Relaxed surfaces of Y4Pt9Al24 (Amm2)

Miller indices refer to the conventional cell with roughly a = 25.9 Å, b = 12.9 Å, c = 7.5 Å. A slab's termination, or an adsorbate's site, needn't be the most stable one. Unless it was free, the lattice is the bulk crystal's, which may come from another functional.

A (100) slab (48 Al, 18 Pt and 8 Y atoms), relaxed in r2SCAN with the first 46 atoms held:
74
Lattice="7.4845 0 0 3.7256 6.4913 0 0 0 39.5905" pbc="T T F"
Al 3.727 2.168 12.609
Al 7.475 4.338 12.609
Al 3.73 6.484 12.712
Pt 1.297 2.204 13.38
Pt 4.977 4.331 13.379
Pt 8.653 6.463 13.38
Al 6.237 2.154 13.848
Al 2.479 0.013 14.034
Al 9.965 4.348 14.034
Al 5.926 0.043 15.72
Al 8.223 1.374 15.72
Y 3.786 2.187 15.72
Y 7.429 4.296 15.72
Al 4.479 5.19 15.72
Al 2.479 0.013 17.406
Al 9.965 4.348 17.406
Al 6.237 2.154 17.592
Pt 1.297 2.204 18.061
Pt 4.977 4.331 18.062
Pt 8.653 6.463 18.061
Al 3.73 6.484 18.729
Al 3.727 2.168 18.831
Al 7.475 4.338 18.831
Al 5.475 0.816 20.457
Al 7.777 2.149 20.457
Al 5.465 3.487 20.479
Y 2.494 4.336 20.589
Y 6.208 6.486 20.589
Al 7.46 0.042 22.386
Al 3.793 2.161 22.374
Al 7.447 4.277 22.374
Pt 1.303 2.163 22.743
Pt 8.686 6.438 22.743
Pt 4.95 4.377 22.755
Al 2.501 0.004 23.791
Al 6.234 2.159 23.77
Al 9.962 4.325 23.791
Al 1.248 2.159 25.308
Al 4.978 4.328 25.323
Al 8.716 6.483 25.308
Pt 2.529 0.049 26.31
Pt 6.264 2.107 26.299
Pt 9.909 4.323 26.31
Al 3.767 2.202 26.75
Al 7.425 4.32 26.75
Al 3.75 6.449 26.751
Al 2.483 4.321 7.833
Al 6.226 6.489 7.833
Al 6.23 2.167 8.036
Pt 1.29 2.163 8.695
Pt 4.954 4.369 8.697
Pt 8.692 6.449 8.695
Al 7.478 0.012 8.922
Al 3.75 2.16 8.948
Al 7.471 4.314 8.948
Al 5.47 3.479 10.949
Y 2.5 4.342 10.919
Y 6.2 6.484 10.919
Al 5.476 0.817 10.965
Al 7.775 2.148 10.965
Y 1.244 2.157 28.544
Y 8.72 6.486 28.544
Al 5.744 3.006 28.634
Al 3.467 4.321 28.632
Al 5.737 5.636 28.632
Al 3.751 2.167 30.601
Al 7.463 4.317 30.601
Al 3.74 6.467 30.599
Pt 2.528 0.035 30.915
Pt 6.265 2.106 30.913
Pt 9.922 4.316 30.915
Al 4.985 4.317 31.576
Al 1.248 2.152 31.74
Al 8.722 6.48 31.74

A (100) slab (48 Al, 18 Pt and 8 Y atoms), relaxed in r2SCAN with the first 46 atoms held:
74
Lattice="7.4845 0 0 3.7256 6.4913 0 0 0 39.4224" pbc="T T F"
Al 5.475 0.816 12.387
Al 7.777 2.149 12.387
Al 5.465 3.487 12.408
Y 2.494 4.336 12.518
Y 6.208 6.486 12.518
Al 7.46 0.042 14.315
Al 3.793 2.161 14.304
Al 7.447 4.277 14.304
Pt 1.303 2.163 14.673
Pt 4.95 4.377 14.684
Pt 8.686 6.438 14.673
Al 2.501 0.004 15.72
Al 6.234 2.159 15.7
Al 9.962 4.325 15.72
Al 1.248 2.159 17.238
Al 8.716 6.483 17.238
Al 4.978 4.328 17.253
Pt 2.529 0.049 18.239
Pt 6.264 2.107 18.229
Pt 9.909 4.323 18.239
Al 3.767 2.202 18.68
Al 7.425 4.32 18.68
Al 3.75 6.449 18.681
Y 1.243 2.16 20.554
Al 5.748 3 20.554
Al 3.461 4.325 20.554
Al 5.736 5.642 20.554
Y 8.718 6.489 20.554
Al 3.767 2.202 22.428
Al 7.425 4.32 22.428
Al 3.75 6.449 22.427
Pt 2.529 0.049 22.869
Pt 6.264 2.107 22.879
Pt 9.909 4.323 22.869
Al 1.248 2.159 23.87
Al 4.978 4.328 23.855
Al 8.716 6.483 23.87
Al 2.501 0.004 25.388
Al 6.234 2.159 25.409
Al 9.962 4.325 25.388
Pt 1.303 2.163 26.435
Pt 4.95 4.377 26.424
Pt 8.686 6.438 26.435
Al 7.46 0.042 26.793
Al 3.793 2.161 26.804
Al 7.447 4.277 26.804
Al 4.509 5.139 7.518
Al 5.904 0.011 7.554
Al 8.262 1.376 7.554
Y 3.756 2.176 7.561
Y 7.454 4.317 7.561
Al 2.466 0.002 9.303
Al 9.981 4.354 9.303
Al 6.239 2.151 9.41
Pt 1.301 2.202 10.054
Pt 4.978 4.329 10.052
Pt 8.652 6.459 10.054
Al 7.483 0.003 10.518
Al 3.739 2.164 10.718
Al 7.472 4.326 10.718
Y 2.486 4.33 28.623
Y 6.218 6.49 28.623
Al 5.479 0.853 28.738
Al 7.743 2.164 28.738
Al 5.472 3.476 28.734
Al 7.474 0.019 30.698
Al 3.752 2.167 30.691
Al 7.463 4.316 30.691
Pt 1.295 2.169 31.016
Pt 4.948 4.38 31.011
Pt 8.685 6.448 31.016
Al 6.229 2.169 31.669
Al 2.492 0.004 31.832
Al 9.966 4.332 31.832

A (100) slab (96 Al, 36 Pt and 16 Y atoms), relaxed in r2SCAN:
148
Lattice="7.5011 0 0 0 12.9539 0 0 0 41.1082" pbc="T T F"
Al 2.308 6.477 7.545
Y 0.031 4.49 7.661
Al 4.647 5.097 7.652
Al 4.647 7.857 7.652
Y 0.031 8.464 7.661
Al 2.54 4.269 9.243
Al 2.54 8.685 9.243
Al 6.239 2.087 9.325
Al 6.239 10.866 9.325
Al 2.506 0 9.49
Al 6.244 6.477 9.58
Pt 1.209 2.225 10.009
Pt 1.209 10.729 10.009
Pt 5.043 0 10.13
Pt 5.01 4.235 10.089
Pt 1.264 6.477 10.061
Pt 5.01 8.718 10.089
Al 0.019 0 10.494
Al 3.732 2.133 10.537
Al 3.728 6.477 10.493
Al 3.732 10.82 10.537
Al 0.008 4.293 10.748
Al 0.008 8.661 10.748
Al 1.702 1.331 12.345
Al 1.702 11.623 12.345
Al 3.985 0 12.398
Al 5.471 5.159 12.394
Al 0.29 6.477 12.404
Al 5.471 7.795 12.394
Y 6.217 2.135 12.507
Y 2.523 4.321 12.472
Y 2.523 8.633 12.472
Y 6.217 10.819 12.507
Al 0.046 0 14.275
Al 3.7 2.102 14.28
Al 7.475 4.363 14.256
Al 3.804 6.477 14.311
Al 7.475 8.59 14.256
Al 3.7 10.852 14.28
Pt 5.048 0 14.699
Pt 1.209 2.209 14.678
Pt 4.965 4.259 14.684
Pt 1.316 6.477 14.689
Pt 4.965 8.695 14.684
Pt 1.209 10.745 14.678
Al 2.482 0 15.699
Al 6.246 2.161 15.716
Al 2.495 4.305 15.71
Al 6.252 6.477 15.693
Al 2.495 8.649 15.71
Al 6.246 10.793 15.716
Al 4.994 0 17.248
Al 1.238 2.162 17.233
Al 4.99 4.316 17.234
Al 1.252 6.477 17.243
Al 4.99 8.638 17.234
Al 1.238 10.792 17.233
Pt 2.429 0 18.233
Pt 6.276 2.216 18.243
Pt 2.526 4.263 18.241
Pt 6.184 6.477 18.228
Pt 2.526 8.691 18.241
Pt 6.276 10.738 18.243
Al 7.448 0 18.679
Al 3.767 2.11 18.676
Al 0.019 4.367 18.674
Al 3.701 6.477 18.679
Al 0.019 8.587 18.674
Al 3.767 10.843 18.676
Al 3.464 0 20.555
Al 5.756 1.316 20.555
Y 1.244 2.159 20.554
Y 4.995 4.318 20.554
Al 2.005 5.161 20.553
Al 7.214 6.477 20.553
Al 2.005 7.793 20.553
Y 4.995 8.636 20.554
Y 1.244 10.795 20.554
Al 5.756 11.638 20.555
Al 7.451 0 22.429
Al 3.769 2.11 22.434
Al 0.017 4.367 22.432
Al 3.698 6.477 22.43
Al 0.017 8.587 22.432
Al 3.769 10.844 22.434
Pt 2.434 0 22.88
Pt 6.276 2.214 22.868
Pt 2.526 4.261 22.865
Pt 6.179 6.477 22.875
Pt 2.526 8.693 22.865
Pt 6.276 10.74 22.868
Al 5.003 0 23.865
Al 1.239 2.161 23.874
Al 4.989 4.315 23.875
Al 1.243 6.477 23.86
Al 4.989 8.639 23.875
Al 1.239 10.793 23.874
Al 2.502 0 25.416
Al 6.245 2.172 25.399
Al 2.496 4.316 25.393
Al 6.232 6.477 25.409
Al 2.496 8.638 25.393
Al 6.245 10.782 25.399
Pt 5.066 0 26.419
Pt 1.214 2.218 26.424
Pt 4.96 4.268 26.43
Pt 1.298 6.477 26.409
Pt 4.96 8.686 26.43
Pt 1.214 10.736 26.424
Al 0.053 0 26.797
Al 7.451 4.375 26.828
Al 3.797 6.477 26.833
Al 7.451 8.579 26.828
Al 3.724 2.113 26.852
Al 3.724 10.84 26.852
Y 6.274 2.156 28.636
Y 2.466 4.342 28.601
Y 2.466 8.611 28.601
Y 6.274 10.798 28.636
Al 4.04 0 28.704
Al 1.72 1.318 28.714
Al 0.235 6.477 28.711
Al 1.72 11.636 28.714
Al 5.453 5.146 28.763
Al 5.453 7.808 28.763
Al 3.759 2.184 30.36
Al 3.759 10.77 30.36
Al 7.478 0 30.615
Al 7.482 4.343 30.571
Al 3.769 6.477 30.615
Al 7.482 8.61 30.571
Pt 5.015 0 31.047
Pt 1.26 2.241 31.019
Pt 1.293 6.477 30.979
Pt 1.26 10.712 31.019
Pt 4.96 4.252 31.099
Pt 4.96 8.702 31.099
Al 2.493 0 31.528
Al 6.256 6.477 31.618
Al 2.488 4.389 31.783
Al 2.488 8.564 31.783
Al 6.291 2.208 31.865
Al 6.291 10.746 31.865
Y 3.782 1.987 33.447
Y 3.782 10.967 33.447
Al 0.897 1.38 33.457
Al 0.897 11.574 33.457
Al 6.059 0 33.563

A (100) slab (48 Al, 18 Pt and 8 Y atoms), relaxed in r2SCAN with the first 60 atoms held:
74
Lattice="7.4845 0 0 3.7256 6.4913 0 0 0 39.5905" pbc="T T F"
Al 2.497 0.002 6.553
Al 9.966 4.327 6.553
Al 6.229 2.168 6.782
Pt 1.287 2.167 7.44
Pt 4.953 4.371 7.44
Pt 8.69 6.454 7.44
Al 7.474 0.017 7.659
Al 3.752 2.163 7.674
Al 7.466 4.314 7.674
Y 2.494 4.336 9.602
Y 6.208 6.486 9.602
Al 5.475 0.816 9.733
Al 7.777 2.149 9.733
Al 5.465 3.487 9.712
Al 3.727 2.168 11.359
Al 7.475 4.338 11.359
Al 3.73 6.484 11.462
Pt 1.297 2.204 12.13
Pt 4.977 4.331 12.129
Pt 8.653 6.463 12.13
Al 6.237 2.154 12.598
Al 2.479 0.013 12.784
Al 9.965 4.348 12.784
Al 5.926 0.043 14.47
Al 8.223 1.374 14.47
Y 3.786 2.187 14.47
Y 7.429 4.296 14.47
Al 4.479 5.19 14.47
Al 2.479 0.013 16.156
Al 9.965 4.348 16.156
Al 6.237 2.154 16.342
Pt 1.297 2.204 16.811
Pt 4.977 4.331 16.812
Pt 8.653 6.463 16.811
Al 3.73 6.484 17.479
Al 3.727 2.168 17.581
Al 7.475 4.338 17.581
Al 5.475 0.816 19.207
Al 7.777 2.149 19.207
Al 5.465 3.487 19.229
Y 2.494 4.336 19.339
Y 6.208 6.486 19.339
Al 7.46 0.042 21.136
Al 3.793 2.161 21.124
Al 7.447 4.277 21.124
Pt 1.303 2.163 21.493
Pt 4.95 4.377 21.505
Pt 8.686 6.438 21.493
Al 2.501 0.004 22.541
Al 6.234 2.159 22.52
Al 9.962 4.325 22.541
Al 1.248 2.159 24.058
Al 4.978 4.328 24.073
Al 8.716 6.483 24.058
Pt 6.264 2.107 25.049
Pt 2.529 0.049 25.06
Pt 9.909 4.323 25.06
Al 3.767 2.202 25.5
Al 7.425 4.32 25.5
Al 3.75 6.449 25.501
Y 1.243 2.159 27.293
Y 8.719 6.488 27.293
Al 5.742 3.009 27.38
Al 3.466 4.323 27.382
Al 5.736 5.638 27.382
Al 3.747 2.174 29.346
Al 7.459 4.324 29.346
Al 3.736 6.473 29.344
Pt 2.524 0.041 29.661
Pt 6.261 2.113 29.661
Pt 9.918 4.322 29.661
Al 4.981 4.323 30.323
Al 1.244 2.158 30.487
Al 8.719 6.487 30.487

A (100) slab with CO added as an adsorbate (48 Al, 1 C, 1 O, 18 Pt and 8 Y atoms), relaxed in r2SCAN with the first 60 atoms held:
76
Lattice="7.4845 0 0 3.7256 6.4913 0 0 0 39.5905" pbc="T T F"
Al 1.244 2.159 6.567
Al 8.718 6.487 6.567
Al 4.98 4.324 6.748
Pt 2.524 0.042 7.416
Pt 6.261 2.113 7.413
Pt 9.918 4.323 7.416
Al 3.749 2.179 7.713
Al 7.454 4.324 7.713
Al 3.738 6.47 7.714
Y 1.243 2.16 9.716
Al 5.748 3 9.716
Al 3.461 4.325 9.716
Al 5.736 5.642 9.716
Y 8.718 6.489 9.716
Al 3.767 2.202 11.591
Al 7.425 4.32 11.591
Al 3.75 6.449 11.589
Pt 2.529 0.049 12.031
Pt 6.264 2.107 12.041
Pt 9.909 4.323 12.031
Al 1.248 2.159 13.032
Al 4.978 4.328 13.017
Al 8.716 6.483 13.032
Al 2.501 0.004 14.55
Al 9.962 4.325 14.55
Al 6.234 2.159 14.571
Pt 1.303 2.163 15.597
Pt 4.95 4.377 15.586
Pt 8.686 6.438 15.597
Al 7.46 0.042 15.955
Al 3.793 2.161 15.966
Al 7.447 4.277 15.966
Y 2.494 4.336 17.752
Y 6.208 6.486 17.752
Al 5.475 0.816 17.883
Al 7.777 2.149 17.883
Al 5.465 3.487 17.862
Al 3.727 2.168 19.509
Al 7.475 4.338 19.509
Al 3.73 6.484 19.612
Pt 1.297 2.204 20.28
Pt 4.977 4.331 20.279
Pt 8.653 6.463 20.28
Al 6.237 2.154 20.748
Al 2.479 0.013 20.934
Al 9.965 4.348 20.934
Al 5.926 0.043 22.62
Al 8.223 1.374 22.62
Y 3.786 2.187 22.62
Y 7.429 4.296 22.62
Al 4.479 5.19 22.62
Al 2.479 0.013 24.306
Al 9.965 4.348 24.306
Al 6.237 2.154 24.492
Pt 1.297 2.204 24.961
Pt 4.977 4.331 24.962
Pt 8.653 6.463 24.961
Al 3.73 6.484 25.629
Al 3.727 2.168 25.731
Al 7.475 4.338 25.731
Al 5.477 0.813 27.372
Al 7.778 2.149 27.372
Al 5.466 3.478 27.389
Y 6.2 6.484 27.413
Y 2.5 4.339 27.463
Al 7.48 0.013 29.406
Al 3.752 2.158 29.389
Al 7.47 4.315 29.382
Pt 1.29 2.162 29.637
Pt 4.959 4.369 29.635
Pt 8.691 6.452 29.637
Al 6.232 2.167 30.293
Al 6.227 6.489 30.494
Al 2.481 4.324 30.551
C 2.536 4.322 32.542
O 2.578 4.319 33.678

A (100) slab with CO added as an adsorbate (48 Al, 1 C, 1 O, 18 Pt and 8 Y atoms), relaxed in r2SCAN with the first 60 atoms held:
76
Lattice="7.4845 0 0 3.7256 6.4913 0 0 0 39.5905" pbc="T T F"
Al 2.497 0.002 6.553
Al 9.966 4.327 6.553
Al 6.229 2.168 6.782
Pt 1.287 2.167 7.44
Pt 4.953 4.371 7.44
Pt 8.69 6.454 7.44
Al 7.474 0.017 7.659
Al 3.752 2.163 7.674
Al 7.466 4.314 7.674
Y 2.494 4.336 9.602
Y 6.208 6.486 9.602
Al 5.475 0.816 9.733
Al 7.777 2.149 9.733
Al 5.465 3.487 9.712
Al 3.727 2.168 11.359
Al 7.475 4.338 11.359
Al 3.73 6.484 11.462
Pt 1.297 2.204 12.13
Pt 4.977 4.331 12.129
Pt 8.653 6.463 12.13
Al 6.237 2.154 12.598
Al 2.479 0.013 12.784
Al 9.965 4.348 12.784
Al 5.926 0.043 14.47
Al 8.223 1.374 14.47
Y 3.786 2.187 14.47
Y 7.429 4.296 14.47
Al 4.479 5.19 14.47
Al 2.479 0.013 16.156
Al 9.965 4.348 16.156
Al 6.237 2.154 16.342
Pt 1.297 2.204 16.811
Pt 4.977 4.331 16.812
Pt 8.653 6.463 16.811
Al 3.73 6.484 17.479
Al 3.727 2.168 17.581
Al 7.475 4.338 17.581
Al 5.475 0.816 19.207
Al 7.777 2.149 19.207
Al 5.465 3.487 19.229
Y 2.494 4.336 19.339
Y 6.208 6.486 19.339
Al 7.46 0.042 21.136
Al 3.793 2.161 21.124
Al 7.447 4.277 21.124
Pt 1.303 2.163 21.493
Pt 4.95 4.377 21.505
Pt 8.686 6.438 21.493
Al 2.501 0.004 22.541
Al 6.234 2.159 22.52
Al 9.962 4.325 22.541
Al 1.248 2.159 24.058
Al 4.978 4.328 24.073
Al 8.716 6.483 24.058
Pt 6.264 2.107 25.049
Pt 2.529 0.049 25.06
Pt 9.909 4.323 25.06
Al 3.767 2.202 25.5
Al 7.425 4.32 25.5
Al 3.75 6.449 25.501
Y 8.719 6.487 27.303
Y 1.243 2.158 27.362
Al 5.748 3.009 27.387
Al 3.464 4.316 27.388
Al 5.731 5.641 27.388
Al 3.744 2.172 29.355
Al 7.461 4.32 29.356
Al 3.737 6.476 29.356
Pt 2.527 0.038 29.653
Pt 6.258 2.11 29.654
Pt 9.917 4.325 29.653
Al 4.98 4.322 30.299
Al 8.718 6.486 30.471
Al 1.244 2.159 30.554
C 1.252 2.127 32.545
O 1.257 2.103 33.682
